Relaxed structures: P213 CoSi(110) on Fm-3m BaF2(110)

3 cells of CoSi(110) on 3 of BaF2(110), with [1-11] along [1-1-2]; the film is strained by −0.5% and −0.5% in the plane and +0.6% along its normal. The learned potential PET-MAD placed the film on the substrate, for up to three pairs of terminations. DFT then relaxed up to 6 Å on each side of the interface, with the rest of the substrate held and the rest of the film rigid, and the same atoms of each slab alone.

The interface (27 Ba, 48 Co, 54 F and 48 Si atoms), relaxed in r2SCAN+rVV10:
177
Lattice="4.3524 6.1552 0 -8.7048 6.1552 0 0 0 46.08" pbc="T T F"
F -6.527 4.73 7.116
F -2.175 4.73 7.116
F 2.177 4.73 7.116
F -6.528 7.579 7.127
F -2.176 7.579 7.127
F 2.176 7.579 7.127
Ba -0.001 0 7.204
Ba -4.354 6.155 7.204
Ba -0.001 6.155 7.204
Ba -2.179 3.079 9.182
Ba 2.174 3.079 9.182
Ba -2.179 9.234 9.182
F 0 1.529 9.261
F -4.354 4.629 9.26
F -0.001 4.629 9.26
F -4.352 7.684 9.261
F 0 7.684 9.261
F -4.354 10.784 9.26
F -2.177 1.545 11.423
F -2.175 4.61 11.423
F 2.177 4.61 11.423
F -6.53 7.7 11.423
F -2.177 7.7 11.423
F -2.176 10.765 11.423
Ba -0.002 0 11.456
Ba -4.354 6.156 11.456
Ba -0.002 6.156 11.456
F 0 1.539 13.622
Ba -2.176 3.078 13.622
Ba 2.176 3.078 13.622
F -4.352 4.616 13.622
F 0 4.616 13.622
F -4.352 7.694 13.622
F 0 7.694 13.622
Ba -2.176 9.233 13.622
F -4.352 10.772 13.622
Ba 0 0 15.798
F -2.176 1.539 15.798
F -6.529 4.616 15.798
F -2.176 4.616 15.798
F 2.176 4.616 15.798
Ba -4.352 6.155 15.798
Ba 0 6.155 15.798
F -6.529 7.694 15.798
F -2.176 7.694 15.798
F 0 1.539 17.974
Ba -2.176 3.078 17.974
Ba 2.176 3.078 17.974
F -4.352 4.616 17.974
F 0 4.616 17.974
F -4.352 7.694 17.974
F 0 7.694 17.974
Ba -2.176 9.233 17.974
F -4.352 10.772 17.974
F -6.496 4.602 20.148
F 2.133 4.63 20.14
F -6.574 7.683 20.139
F -2.144 7.656 20.122
Ba -4.362 12.289 20.141
F -2.185 1.587 20.181
F -2.159 4.6 20.172
Ba -4.365 6.165 20.178
Ba 0.013 6.163 20.182
F -4.293 10.622 22.174
Ba -2.165 3.142 22.307
Ba 2.096 3.078 22.335
F -4.458 7.728 22.298
Ba -2.118 9.132 22.31
F -0.141 1.491 22.361
F -4.266 4.636 22.37
F -0.142 4.675 22.441
F 0.215 7.691 22.455
F -2.174 7.017 23.776
F 2.154 5.014 23.994
F -6.366 4.547 24.307
F -6.668 7.614 24.316
Ba -4.167 12.005 24.337
Ba -4.522 6.315 24.53
Ba 0.033 6.206 24.602
F -2.485 4.668 25.327
F 2.527 7.294 25.524
Si -2.508 4.957 27.069
Si -4.027 9.143 27.069
Si -1.251 0.935 27.15
Si -1.448 9.068 27.638
Si 0.002 4.944 27.74
Si -7.255 7.042 27.652
Co -2.786 7.227 27.67
Co -4.27 11.428 27.689
Co -1.318 3.137 27.818
Co -6.065 5.089 28.32
Co -0.258 7.144 28.326
Co 1.203 3.033 28.357
Co -3.786 3.631 28.453
Co 1.993 5.677 28.538
Co -5.244 7.728 28.489
Si -4.075 5.89 29.048
Si 1.715 7.953 29.098
Si -5.514 10.002 29.06
Co -3.309 9.395 29.226
Co -0.402 1.19 29.284
Co -1.86 5.316 29.277
Si -0.478 3.409 29.84
Si -1.956 7.524 29.777
Si -3.398 11.622 29.783
Si -5.548 3.93 30.146
Si 0.254 5.984 30.169
Si -6.983 8.019 30.165
Si -2.944 3.984 30.736
Co -5.693 6.23 30.745
Si -4.393 8.078 30.724
Co 0.104 8.302 30.738
Co 1.564 4.186 30.754
Si 2.863 6.025 30.755
Co -1.657 2.072 31.408
Co -3.11 6.178 31.404
Co -4.555 10.27 31.396
Co -0.934 4.66 31.675
Co -8.18 6.698 31.671
Co -2.382 8.758 31.653
Si 0.321 2.829 32.3
Co -4.747 4.266 32.288
Co 1.055 6.322 32.296
Si -1.134 6.943 32.291
Co -6.195 8.37 32.29
Si -2.582 11.034 32.293
Si 2.406 4.441 32.891
Si -4.848 6.493 32.891
Si 0.955 8.545 32.891
Si -2.672 4.951 33.284
Si 3.131 7.003 33.284
Si -4.123 9.054 33.284
Co -1.349 3.161 33.85
Co -2.8 7.264 33.85
Co -4.25 11.368 33.85
Si -0.039 5.013 33.858
Si -7.293 7.065 33.858
Si -1.49 9.117 33.858
Co 1.243 3.106 34.489
Co -6.011 5.158 34.489
Co -0.208 7.21 34.489
Co -3.826 3.616 34.739
Co 1.977 5.668 34.739
Co -5.277 7.72 34.739
Co -0.406 1.188 35.388
Co -1.857 5.292 35.388
Si -4.018 5.913 35.414
Si 1.785 7.965 35.414
Co -3.307 9.395 35.388
Si -5.469 10.017 35.414
Si -0.518 3.402 35.988
Si -1.968 7.505 35.988
Si -3.419 11.609 35.988
Si 0.239 5.98 36.352
Si -7.015 8.032 36.352
Si -1.212 10.083 36.352
Co 1.562 4.192 36.865
Co -5.692 6.244 36.865
Co 0.111 8.296 36.865
Si -2.906 4.009 37.103
Si 2.898 6.061 37.103
Si -4.356 8.112 37.103
Co -1.682 2.091 37.611
Co -3.133 6.194 37.611
Co -4.584 10.298 37.611
Co -0.858 4.648 37.789
Co -8.111 6.7 37.789
Co -2.308 8.751 37.789
Co -4.766 4.284 38.43
Co 1.037 6.336 38.43
Co -6.217 8.388 38.43
Si 0.308 2.791 38.456
Si -1.143 6.895 38.456
Si -2.594 10.998 38.456
Si 2.276 4.445 39.006
Si -4.978 6.497 39.006
Si 0.825 8.549 39.006

The strained slab of P213 CoSi(110) alone (48 Co and 48 Si atoms), relaxed in r2SCAN+rVV10:
96
Lattice="4.3524 6.1552 0 -8.7048 6.1552 0 0 0 25.6" pbc="T T F"
Si -1.126 0.929 6.821
Si -2.576 5.033 6.821
Si -4.027 9.136 6.821
Co -1.346 3.177 7.423
Si 0.01 4.978 7.372
Si -7.244 7.029 7.372
Co -2.797 7.28 7.423
Si -1.441 9.081 7.372
Co -4.247 11.384 7.423
Co 1.187 3.04 8.059
Co -6.067 5.092 8.059
Co -0.264 7.143 8.059
Co -3.804 3.63 8.227
Co 1.999 5.681 8.227
Co -5.255 7.733 8.227
Si -4.08 5.899 8.789
Si 1.724 7.951 8.789
Si -5.53 10.003 8.789
Co -0.415 1.184 8.973
Co -1.865 5.287 8.973
Co -3.316 9.391 8.973
Si -0.502 3.408 9.507
Si -1.953 7.512 9.508
Si -3.404 11.615 9.507
Si 0.256 5.973 9.877
Si -6.998 8.025 9.877
Si -1.195 10.077 9.877
Si -2.95 3.969 10.457
Co 1.551 4.179 10.475
Si 2.853 6.02 10.457
Co -5.703 6.231 10.475
Si -4.401 8.072 10.457
Co 0.1 8.283 10.475
Co -1.661 2.063 11.117
Co -3.112 6.166 11.117
Co -4.562 10.27 11.117
Co -0.934 4.644 11.379
Co -8.188 6.696 11.379
Co -2.385 8.748 11.379
Si 0.315 2.824 12.011
Co -4.751 4.26 12.012
Co 1.052 6.311 12.012
Si -1.136 6.927 12.011
Co -6.202 8.363 12.012
Si -2.587 11.031 12.011
Si 2.403 4.433 12.608
Si -4.851 6.484 12.608
Si 0.952 8.536 12.608
Si -2.675 4.942 13.001
Si 3.128 6.994 13.001
Si -4.126 9.046 13.001
Co -1.352 3.152 13.566
Si -0.042 5.005 13.575
Si -7.296 7.057 13.575
Co -2.803 7.256 13.566
Si -1.493 9.108 13.575
Co -4.254 11.359 13.566
Co 1.24 3.098 14.206
Co -6.014 5.15 14.206
Co -0.211 7.201 14.206
Co -3.83 3.608 14.456
Co 1.973 5.66 14.456
Co -5.281 7.711 14.456
Co -0.409 1.18 15.105
Co -1.86 5.283 15.105
Si -4.021 5.905 15.13
Si 1.782 7.957 15.13
Co -3.311 9.387 15.105
Si -5.472 10.008 15.13
Si -0.521 3.393 15.705
Si -1.972 7.497 15.705
Si -3.423 11.6 15.705
Si 0.235 5.971 16.069
Si -7.019 8.023 16.069
Si -1.215 10.075 16.069
Co 1.559 4.184 16.582
Co -5.695 6.236 16.582
Co 0.108 8.287 16.582
Si -2.909 4 16.82
Si 2.894 6.052 16.82
Si -4.36 8.104 16.82
Co -1.685 2.082 17.327
Co -3.136 6.186 17.327
Co -4.587 10.289 17.327
Co -0.861 4.639 17.506
Co -8.115 6.691 17.506
Co -2.312 8.743 17.506
Co -4.77 4.276 18.147
Co 1.033 6.328 18.147
Co -6.221 8.379 18.147
Si 0.304 2.783 18.173
Si -1.146 6.886 18.173
Si -2.597 10.99 18.173
Si 2.273 4.437 18.723
Si -4.981 6.489 18.723
Si 0.822 8.54 18.723
